Relaxed crystal structures

Na2PtO2 (Immm), relaxed in r2SCAN+rVV10:
{"group": "Immm", "cell": {"a": 4.548, "b": 3.13, "c": 9.36}, "sites": [["Pt", "2a", 0, 0, 0], ["Na", "4i", 0, 0, 0.3246], ["O", "4j", 0.5, 0, 0.359]]}

Na2NiO2 (Immm), no spin, relaxed in r2SCAN+rVV10:
{"group": "Immm", "cell": {"a": 7.365, "b": 5.468, "c": 2.792}, "sites": [["Ni", "2a", 0, 0, 0], ["Na", "4f", 0.1724, 0.5, 0], ["O", "4h", 0, 0.2275, 0.5]]}

Na2NiO2 (C2/m), relaxed in r2SCAN+rVV10:
{"group": "C2/m", "cell": {"a": 8.649, "b": 2.774, "c": 5.445, "beta": 119.28}, "sites": [["Ni", "2a", 0, 0, 0], ["Na", "4i", 0.8331, 0, 0.3405], ["O", "4i", 0.4671, 0, 0.7482]]}

Na2PdO2 (C2/m), relaxed in r2SCAN+rVV10:
{"group": "C2/m", "cell": {"a": 8.632, "b": 2.968, "c": 5.627, "beta": 118.41}, "sites": [["Pd", "2a", 0, 0, 0], ["Na", "4i", 0.8338, 0, 0.3462], ["O", "4i", 0.4615, 0, 0.7294]]}

Na2PdO2 (C2/m), no spin, relaxed in r2SCAN+rVV10:
{"group": "C2/m", "cell": {"a": 10.391, "b": 3.014, "c": 8.554, "beta": 104.12}, "sites": [["Pd", "4i", 0.1306, 0, 0.2504], ["Na", "4i", 0.8817, 0, 0.4158], ["Na", "4i", 0.372, 0, 0.0993], ["O", "4i", 0.7281, 0, 0.169], ["O", "4i", 0.5383, 0, 0.3423]]}

Na2NiO2 (Cmc21), no spin, relaxed in r2SCAN+rVV10:
{"group": "Cmc2_1", "cell": {"a": 2.798, "b": 9.963, "c": 8.234}, "sites": [["Na", "4a", 0, 0.1035, 0], ["Na", "4a", 0, 0.3492, 0.1777], ["Ni", "4a", 0, 0.3787, 0.8455], ["O", "4a", 0, 0.02, 0.2576], ["O", "4a", 0, 0.2206, 0.4403]]}

Na2NiO2 (Cmc21), relaxed in PBEsol:
{"group": "Cmc2_1", "cell": {"a": 2.808, "b": 10.014, "c": 8.319}, "sites": [["Na", "4a", 0, 0.1037, 0], ["Na", "4a", 0, 0.3507, 0.1776], ["Ni", "4a", 0, 0.3781, 0.845], ["O", "4a", 0, 0.0221, 0.2583], ["O", "4a", 0, 0.2195, 0.4384]]}
